Relaxed structures from a DFT study of CH3CNHCH adsorbed on Rh(111)

They can include metastable forms and reference structures, such as a clean host or a free molecule. Learned potentials proposed many of the starting structures, and made any amorphous part.

A slab (C3H5NRh64), relaxed in rev-vdW-DF2 with the first 32 atoms held:
73
Lattice="10.7803 0 0 -5.3901 9.336 0 0 0 25" pbc="T T F"
Rh 0 1.556 6
Rh 2.695 1.556 6
Rh 5.39 1.556 6
Rh 8.085 1.556 6
Rh -1.347 3.89 6
Rh 1.347 3.89 6
Rh 4.043 3.89 6
Rh 6.738 3.89 6
Rh -2.695 6.224 6
Rh 0 6.224 6
Rh 2.695 6.224 6
Rh 5.39 6.224 6
Rh -4.043 8.558 6
Rh -1.348 8.558 6
Rh 1.348 8.558 6
Rh 4.043 8.558 6
Rh 1.347 0.778 8.2
Rh 4.043 0.778 8.2
Rh 6.738 0.778 8.2
Rh 9.433 0.778 8.2
Rh 0 3.112 8.2
Rh 2.695 3.112 8.2
Rh 5.39 3.112 8.2
Rh 8.085 3.112 8.2
Rh -1.347 5.446 8.2
Rh 1.347 5.446 8.2
Rh 4.043 5.446 8.2
Rh 6.738 5.446 8.2
Rh -2.695 7.78 8.2
Rh 0 7.78 8.2
Rh 2.695 7.78 8.2
Rh 5.39 7.78 8.2
Rh 1.342 2.332 10.367
Rh 4.037 2.33 10.36
Rh 6.731 2.332 10.365
Rh 9.426 2.337 10.362
Rh -2.696 4.678 10.369
Rh -0.009 4.679 10.365
Rh 2.684 4.671 10.364
Rh 5.389 4.671 10.364
Rh -4.037 7.006 10.368
Rh -1.353 7.006 10.391
Rh 1.331 7.004 10.368
Rh 4.037 6.999 10.375
Rh -2.694 9.33 10.371
Rh -0.012 9.329 10.373
Rh 2.682 9.326 10.367
Rh 5.393 9.326 10.368
Rh -0.012 1.546 12.53
Rh 8.078 1.543 12.531
Rh 2.676 1.579 12.521
Rh 5.394 1.574 12.522
Rh -1.354 3.84 12.508
Rh 1.346 3.883 12.534
Rh 4.035 3.898 12.527
Rh 6.72 3.884 12.535
Rh 2.672 6.219 12.534
Rh 5.4 6.217 12.532
Rh -4.061 8.559 12.534
Rh 1.346 8.555 12.531
Rh 4.034 8.551 12.534
Rh -2.691 6.203 12.649
Rh -0.016 6.201 12.649
Rh -1.36 8.62 12.682
C -1.356 6.096 14.21
C -1.361 8.471 14.609
H -1.357 5.178 14.82
N -1.359 7.223 15.078
H 3.149 0.886 15.452
H 4.912 0.88 15.459
C 4.027 0.24 15.611
H -1.36 7.058 16.092
H -1.369 9.205 16.651

A slab (C3H5NRh64), relaxed in rev-vdW-DF2 with the first 32 atoms held:
73
Lattice="10.7803 0 0 -5.3901 9.336 0 0 0 25" pbc="T T F"
Rh 0 1.556 6
Rh 2.695 1.556 6
Rh 5.39 1.556 6
Rh 8.085 1.556 6
Rh -1.347 3.89 6
Rh 1.347 3.89 6
Rh 4.043 3.89 6
Rh 6.738 3.89 6
Rh -2.695 6.224 6
Rh 0 6.224 6
Rh 2.695 6.224 6
Rh 5.39 6.224 6
Rh -4.043 8.558 6
Rh -1.348 8.558 6
Rh 1.348 8.558 6
Rh 4.043 8.558 6
Rh 1.347 0.778 8.2
Rh 4.043 0.778 8.2
Rh 6.738 0.778 8.2
Rh 9.433 0.778 8.2
Rh 0 3.112 8.2
Rh 2.695 3.112 8.2
Rh 5.39 3.112 8.2
Rh 8.085 3.112 8.2
Rh -1.347 5.446 8.2
Rh 1.347 5.446 8.2
Rh 4.043 5.446 8.2
Rh 6.738 5.446 8.2
Rh -2.695 7.78 8.2
Rh 0 7.78 8.2
Rh 2.695 7.78 8.2
Rh 5.39 7.78 8.2
Rh 2.686 0 10.349
Rh 0.002 0.016 10.376
Rh 5.381 0.005 10.365
Rh 8.087 0.008 10.365
Rh -1.339 2.334 10.376
Rh 1.341 2.337 10.38
Rh 6.731 2.334 10.377
Rh 4.033 2.352 10.373
Rh -0.008 4.667 10.355
Rh 2.691 4.661 10.372
Rh 5.374 4.658 10.378
Rh 8.077 4.654 10.373
Rh -1.355 6.993 10.361
Rh 1.347 7.003 10.359
Rh 4.042 7.004 10.365
Rh 6.73 6.995 10.361
Rh 5.395 1.548 12.541
Rh 8.123 1.559 12.538
Rh -1.345 3.895 12.531
Rh 6.701 3.877 12.545
Rh -2.708 6.203 12.53
Rh -0.017 6.245 12.52
Rh 5.381 6.208 12.528
Rh 2.704 6.284 12.521
Rh -4.045 8.498 12.514
Rh -1.339 8.524 12.528
Rh 1.349 8.577 12.524
Rh 4.048 8.581 12.534
Rh 2.739 1.451 12.551
Rh 1.332 3.995 12.571
Rh 0.067 1.591 12.71
Rh 3.97 3.846 12.711
C 1.539 1.569 14.2
C 2.448 3.845 14.275
H 3.037 5.877 14.83
H 1.367 0.732 14.895
N 2.017 2.676 14.895
C 2.686 4.938 15.294
H 1.753 5.164 15.841
H 2.054 2.627 15.921
H 3.463 4.633 16.019

A slab (C3H5NRh64), relaxed in rev-vdW-DF2 with the first 32 atoms held:
73
Lattice="10.7803 0 0 -5.3901 9.336 0 0 0 25" pbc="T T F"
Rh 0 1.556 6
Rh 2.695 1.556 6
Rh 5.39 1.556 6
Rh 8.085 1.556 6
Rh -1.347 3.89 6
Rh 1.347 3.89 6
Rh 4.043 3.89 6
Rh 6.738 3.89 6
Rh -2.695 6.224 6
Rh 0 6.224 6
Rh 2.695 6.224 6
Rh 5.39 6.224 6
Rh -4.043 8.558 6
Rh -1.348 8.558 6
Rh 1.348 8.558 6
Rh 4.043 8.558 6
Rh 1.347 0.778 8.2
Rh 4.043 0.778 8.2
Rh 6.738 0.778 8.2
Rh 9.433 0.778 8.2
Rh 0 3.112 8.2
Rh 2.695 3.112 8.2
Rh 5.39 3.112 8.2
Rh 8.085 3.112 8.2
Rh -1.347 5.446 8.2
Rh 1.347 5.446 8.2
Rh 4.043 5.446 8.2
Rh 6.738 5.446 8.2
Rh -2.695 7.78 8.2
Rh 0 7.78 8.2
Rh 2.695 7.78 8.2
Rh 5.39 7.78 8.2
Rh 2.681 0 10.363
Rh 5.388 0.005 10.365
Rh 8.089 0.003 10.368
Rh 10.775 0.004 10.393
Rh 1.337 2.33 10.367
Rh 4.035 2.336 10.366
Rh 6.748 2.337 10.367
Rh 9.436 2.326 10.373
Rh -2.694 4.674 10.375
Rh -0.004 4.668 10.363
Rh 2.694 4.673 10.364
Rh 5.393 4.685 10.366
Rh -4.052 7.019 10.373
Rh -1.356 7.009 10.362
Rh 1.347 7.008 10.361
Rh 4.043 7.013 10.37
Rh 2.736 1.587 12.511
Rh 5.399 1.571 12.527
Rh 8.077 1.571 12.535
Rh -1.337 3.886 12.534
Rh 1.339 3.911 12.529
Rh 4.053 3.907 12.527
Rh 6.74 3.901 12.534
Rh -2.702 6.246 12.535
Rh -0.011 6.227 12.526
Rh 2.68 6.21 12.525
Rh 5.393 6.229 12.532
Rh -1.342 8.557 12.53
Rh 1.315 8.562 12.523
Rh 3.979 8.535 12.649
Rh 0.026 1.555 12.671
Rh -4.035 8.592 12.668
C 0.803 0.471 14.272
C 4.115 8.608 14.548
H 2.698 1.557 14.65
N 5.173 9.219 15.078
C 1.848 1.078 15.187
H 3.407 8.2 15.281
H 2.299 0.303 15.834
H 1.404 1.87 15.817
H 5.276 9.277 16.099

A slab (C3H5NRh64), relaxed in rev-vdW-DF2 with the first 32 atoms held:
73
Lattice="10.7803 0 0 -5.3901 9.336 0 0 0 25" pbc="T T F"
Rh 0 1.556 6
Rh 2.695 1.556 6
Rh 5.39 1.556 6
Rh 8.085 1.556 6
Rh -1.347 3.89 6
Rh 1.347 3.89 6
Rh 4.043 3.89 6
Rh 6.738 3.89 6
Rh -2.695 6.224 6
Rh 0 6.224 6
Rh 2.695 6.224 6
Rh 5.39 6.224 6
Rh -4.043 8.558 6
Rh -1.348 8.558 6
Rh 1.348 8.558 6
Rh 4.043 8.558 6
Rh 1.347 0.778 8.2
Rh 4.043 0.778 8.2
Rh 6.738 0.778 8.2
Rh 9.433 0.778 8.2
Rh 0 3.112 8.2
Rh 2.695 3.112 8.2
Rh 5.39 3.112 8.2
Rh 8.085 3.112 8.2
Rh -1.347 5.446 8.2
Rh 1.347 5.446 8.2
Rh 4.043 5.446 8.2
Rh 6.738 5.446 8.2
Rh -2.695 7.78 8.2
Rh 0 7.78 8.2
Rh 2.695 7.78 8.2
Rh 5.39 7.78 8.2
Rh 5.381 9.334 10.349
Rh 1.343 2.331 10.365
Rh 4.033 2.336 10.372
Rh 6.716 2.337 10.365
Rh 9.419 2.333 10.359
Rh -2.7 4.682 10.388
Rh -0.006 4.671 10.359
Rh 2.698 4.671 10.364
Rh 5.391 4.68 10.377
Rh -1.356 7.007 10.368
Rh 1.341 7.005 10.367
Rh 4.053 7.001 10.371
Rh 6.729 7.008 10.364
Rh -2.698 9.326 10.378
Rh -0.024 9.328 10.386
Rh 2.683 9.335 10.358
Rh 5.359 1.545 12.537
Rh -0.025 1.575 12.529
Rh 2.675 1.575 12.541
Rh 8.056 1.559 12.525
Rh -1.336 3.851 12.528
Rh 1.351 3.891 12.526
Rh 4.049 3.923 12.537
Rh 6.726 3.868 12.532
Rh 0.052 6.202 12.523
Rh 2.703 6.228 12.53
Rh 1.329 8.56 12.531
Rh 3.984 8.59 12.511
Rh -2.66 6.127 12.61
Rh -4.107 8.631 12.578
Rh 5.416 6.272 12.681
Rh -1.397 8.574 12.667
C -1.898 7.346 14.158
C 6.332 7.45 14.165
N -3.166 6.911 14.587
H -1.122 7.012 14.864
H 4.472 8.117 15.062
H -3.189 6.268 15.392
C 5.474 7.779 15.366
H 5.347 6.892 16.016
H -4.834 8.582 15.96

A slab (C3H5NRh64), relaxed in rev-vdW-DF2 with the first 32 atoms held:
73
Lattice="10.7803 0 0 -5.3901 9.336 0 0 0 25" pbc="T T F"
Rh 0 1.556 6
Rh 2.695 1.556 6
Rh 5.39 1.556 6
Rh 8.085 1.556 6
Rh -1.347 3.89 6
Rh 1.347 3.89 6
Rh 4.043 3.89 6
Rh 6.738 3.89 6
Rh -2.695 6.224 6
Rh 0 6.224 6
Rh 2.695 6.224 6
Rh 5.39 6.224 6
Rh -4.043 8.558 6
Rh -1.348 8.558 6
Rh 1.348 8.558 6
Rh 4.043 8.558 6
Rh 1.347 0.778 8.2
Rh 4.043 0.778 8.2
Rh 6.738 0.778 8.2
Rh 9.433 0.778 8.2
Rh 0 3.112 8.2
Rh 2.695 3.112 8.2
Rh 5.39 3.112 8.2
Rh 8.085 3.112 8.2
Rh -1.347 5.446 8.2
Rh 1.347 5.446 8.2
Rh 4.043 5.446 8.2
Rh 6.738 5.446 8.2
Rh -2.695 7.78 8.2
Rh 0 7.78 8.2
Rh 2.695 7.78 8.2
Rh 5.39 7.78 8.2
Rh 2.69 0.004 10.362
Rh 5.388 0.011 10.364
Rh 8.08 0.021 10.366
Rh 10.772 0.011 10.366
Rh 1.337 2.342 10.364
Rh 4.042 2.341 10.363
Rh -1.354 2.361 10.382
Rh 6.735 2.361 10.384
Rh -0.017 4.669 10.38
Rh 2.691 4.673 10.366
Rh 5.396 4.668 10.378
Rh 8.078 4.665 10.389
Rh -1.355 6.996 10.365
Rh 1.338 7.002 10.366
Rh 4.041 7.002 10.364
Rh 6.738 6.996 10.362
Rh 0.004 1.549 12.536
Rh 8.078 1.534 12.526
Rh 2.688 1.557 12.529
Rh 5.373 1.551 12.527
Rh 1.356 3.895 12.528
Rh 4.017 3.896 12.525
Rh -0.001 6.243 12.531
Rh 2.685 6.235 12.531
Rh 5.372 6.247 12.529
Rh -2.711 6.264 12.526
Rh -4.05 8.567 12.528
Rh -1.354 8.568 12.532
Rh 1.341 8.562 12.53
Rh 4.034 8.564 12.53
Rh -1.339 3.885 12.688
Rh 6.706 3.891 12.728
C 6.842 3.934 14.63
C -1.52 3.986 14.564
N 8.069 3.987 15.235
H -0.664 4.03 15.252
H 4.883 4.546 15.258
H 5.272 2.857 15.589
C 5.692 3.877 15.587
H 8.092 4.028 16.262
H 5.984 4.141 16.62
